Relaxed structures from a DFT study of an adlayer of EtCp on Ir(211)

They can include metastable forms and reference structures, such as a clean host or a free molecule. Learned potentials proposed many of the starting structures, and made any amorphous part.

A slab (C56H72Ir120), relaxed in rev-vdW-DF2 with the first 60 atoms held:
248
Lattice="13.643 0 0 -2.7286 13.3674 0 0 0 30" pbc="T T F"
Ir 6.822 0 6
Ir -0.273 1.337 6
Ir 6.276 2.674 6
Ir -0.819 4.01 6
Ir 5.73 5.347 6
Ir -1.364 6.684 6
Ir 5.184 8.02 6
Ir -1.91 9.357 6
Ir 4.639 10.694 6
Ir -2.456 12.031 6
Ir 2.183 0.446 6.788
Ir 8.732 1.782 6.788
Ir 1.637 3.119 6.788
Ir 8.186 4.456 6.788
Ir 1.091 5.792 6.788
Ir 7.64 7.129 6.788
Ir 0.546 8.466 6.788
Ir 7.094 9.803 6.788
Ir 0 11.139 6.788
Ir 6.549 12.476 6.788
Ir 11.187 0.891 7.575
Ir 4.093 2.228 7.575
Ir 10.642 3.565 7.575
Ir 3.547 4.901 7.575
Ir 10.096 6.238 7.575
Ir 3.002 7.575 7.575
Ir 9.55 8.912 7.575
Ir 2.456 10.248 7.575
Ir 9.004 11.585 7.575
Ir 1.91 12.922 7.575
Ir 0 0 8.363
Ir 6.549 1.337 8.363
Ir -0.546 2.674 8.363
Ir 6.003 4.01 8.363
Ir -1.091 5.347 8.363
Ir 5.457 6.684 8.363
Ir -1.637 8.02 8.363
Ir 4.912 9.357 8.363
Ir -2.183 10.694 8.363
Ir 4.366 12.031 8.363
Ir 9.004 0.446 9.151
Ir 1.91 1.782 9.151
Ir 8.459 3.119 9.151
Ir 1.364 4.456 9.151
Ir 7.913 5.792 9.151
Ir 0.819 7.129 9.151
Ir 7.367 8.466 9.151
Ir 0.273 9.803 9.151
Ir 6.822 11.139 9.151
Ir -0.273 12.476 9.151
Ir 4.366 0.891 9.938
Ir 10.914 2.228 9.938
Ir 3.82 3.565 9.938
Ir 10.369 4.901 9.938
Ir 3.274 6.238 9.938
Ir 9.823 7.575 9.938
Ir 2.729 8.912 9.938
Ir 9.277 10.248 9.938
Ir 2.183 11.585 9.938
Ir 8.732 12.922 9.938
Ir 6.799 0.007 10.713
Ir 13.35 1.324 10.697
Ir 6.256 2.661 10.722
Ir 12.81 4.003 10.683
Ir 5.715 5.335 10.701
Ir 12.258 6.691 10.71
Ir 5.164 8.008 10.696
Ir 11.718 9.346 10.715
Ir 4.625 10.688 10.685
Ir 11.173 12.019 10.702
Ir 1.059 5.779 11.437
Ir 6.512 12.463 11.443
Ir 2.168 0.432 11.503
Ir 8.698 1.785 11.475
Ir 1.628 3.075 11.489
Ir 8.159 4.453 11.507
Ir 7.621 7.115 11.504
Ir 0.512 8.472 11.471
Ir 7.084 9.759 11.493
Ir -0.023 11.136 11.506
Ir 11.182 0.887 12.28
Ir 4.083 2.219 12.326
Ir 10.641 3.562 12.281
Ir 3.555 4.9 12.267
Ir 10.106 6.255 12.309
Ir 2.997 7.571 12.273
Ir 9.548 8.897 12.311
Ir 2.458 10.253 12.288
Ir 9.015 11.585 12.27
Ir 1.92 12.939 12.322
Ir 13.086 2.674 13.037
Ir 5.42 6.672 13.023
Ir 4.904 9.359 13.034
Ir 10.882 13.351 13.027
Ir 5.994 3.983 13.066
Ir -1.084 5.331 13.064
Ir 11.452 10.665 13.067
Ir 4.371 12.014 13.08
Ir 6.563 1.298 13.301
Ir -1.618 7.99 13.3
Ir 9.032 0.39 13.74
Ir 1.317 4.431 13.739
Ir 0.85 7.074 13.733
Ir 6.784 11.12 13.751
Ir 8.418 3.115 13.872
Ir 7.889 5.748 13.891
Ir 0.25 9.805 13.862
Ir -0.289 12.427 13.881
Ir 1.768 1.786 14.043
Ir 7.249 8.471 14.025
Ir 3.748 3.586 14.51
Ir 10.393 4.846 14.55
Ir 9.212 10.265 14.501
Ir 10.922 2.205 14.559
Ir 3.182 6.197 14.554
Ir 2.741 8.866 14.552
Ir 2.224 11.531 14.588
Ir 8.637 12.886 14.561
Ir 4.285 0.922 14.668
Ir 9.759 7.606 14.674
C -1.141 7.898 15.425
C 6.987 1.204 15.45
H -0.501 6.994 15.549
H 7.597 0.283 15.572
C 6.641 6.021 15.641
C -1.512 12.65 15.642
C 0.767 0.694 15.666
H 5.914 5.214 15.703
C 6.252 7.45 15.675
H 4.878 9.921 15.727
H -2.211 11.816 15.709
H 13.349 0.916 15.788
C 7.714 2.471 15.797
H -0.519 2.945 15.807
H 5.206 7.728 15.79
C -0.427 9.165 15.797
C 12.094 3.154 16.085
C 7.988 5.938 16.097
C 3.851 9.945 16.093
C -0.162 12.624 16.102
C 1.813 1.501 16.235
H 8.716 2.288 16.224
C 11.243 7.816 16.229
C 7.334 8.207 16.241
H 0.575 8.987 16.224
C 5.73 1.16 16.254
H 3.316 4.129 16.318
C 11.649 4.56 16.256
H 12.403 5.353 16.259
H 8.654 11.013 16.3
C 3.017 0.633 16.386
H 0.901 5.35 16.416
C 8.502 7.289 16.404
H 8.452 5.05 16.506
C 3.176 5.279 16.482
C 3.246 11.232 16.503
H 0.339 11.755 16.517
C 8.564 12.147 16.543
H 3.928 12.085 16.605
H 6.294 12.306 16.675
H 5.569 0.238 16.819
C 6.851 3.126 16.789
H 11.122 6.882 16.784
C 3.161 8.888 16.778
C -1.291 9.788 16.806
C 11.252 2.325 16.901
H 6.394 10.039 16.868
H 0.819 3.268 17.009
C 1.803 5.565 16.984
H 3.565 7.897 16.975
C 5.778 2.363 17.126
C 11.283 9.008 17.12
H 11.474 1.301 17.198
C 7.245 12.372 17.2
H 3.579 0.79 17.304
C 1.533 2.502 17.325
C 10.624 4.503 17.288
H 9.07 7.388 17.333
C 7.078 9.279 17.261
H 7.139 4.008 17.353
H -1.009 10.651 17.409
H 8.005 9.806 17.511
H 2.449 3.035 17.593
H 5.128 5.552 17.639
C 4.048 5.676 17.611
C 2.358 10.886 17.636
H 10.607 12.187 17.563
C 9.536 12.353 17.646
C 10.376 3.192 17.66
C 2.254 9.519 17.715
H 10.152 5.369 17.752
H 4.122 3.219 18.223
C 1.883 6.114 18.229
H 5.519 8.203 18.349
H 9.474 9.052 18.33
H 1.303 12.666 18.296
H 0.028 1.313 18.383
C 4.98 2.55 18.392
H 1.637 8.978 18.435
C 10.563 9.145 18.431
C 6.489 8.68 18.545
C 7.441 12.654 18.518
C 0.995 1.799 18.58
H 9.023 1.799 18.562
C 3.278 6.157 18.64
H 4.556 1.581 18.702
C 1.866 11.816 18.704
C 9.488 2.772 18.787
H 1.037 6.46 18.826
H 10.744 10.158 18.823
C 8.87 12.603 18.814
H 1.695 1.026 18.94
H 8.671 3.5 18.909
H 3.732 12.943 18.936
H 7.161 7.92 18.981
H 10.866 7.081 19.134
H 6.657 12.865 19.25
H 6.341 9.471 19.297
H 0.855 2.532 19.39
H 6.163 4.122 19.361
H 1.165 11.265 19.355
C 11.058 8.114 19.46
C 5.783 3.11 19.57
H -1.5 8.214 19.616
C 3.032 12.356 19.552
H 6.643 2.466 19.806
H 11.139 2.015 19.995
H 4.846 6.529 20.038
C 3.751 6.633 19.979
H 3.598 11.528 20.004
C 10.273 2.682 20.105
H 3.536 7.714 20.084
H 10.569 12.564 20.099
C 9.475 12.667 20.184
H 10.651 3.672 20.399
H 10.555 8.258 20.429
H 2.663 13.008 20.359
H 5.146 3.179 20.464
H 12.022 0.284 20.648
H 9.096 10.576 20.698
H 9.639 2.297 20.919
H 3.301 4.799 21.071
C 3.092 5.877 21.14
H 2 6.003 21.13
C 8.918 11.579 21.114
H 7.831 11.692 21.249
H 3.464 6.239 22.11
H 9.387 11.628 22.108
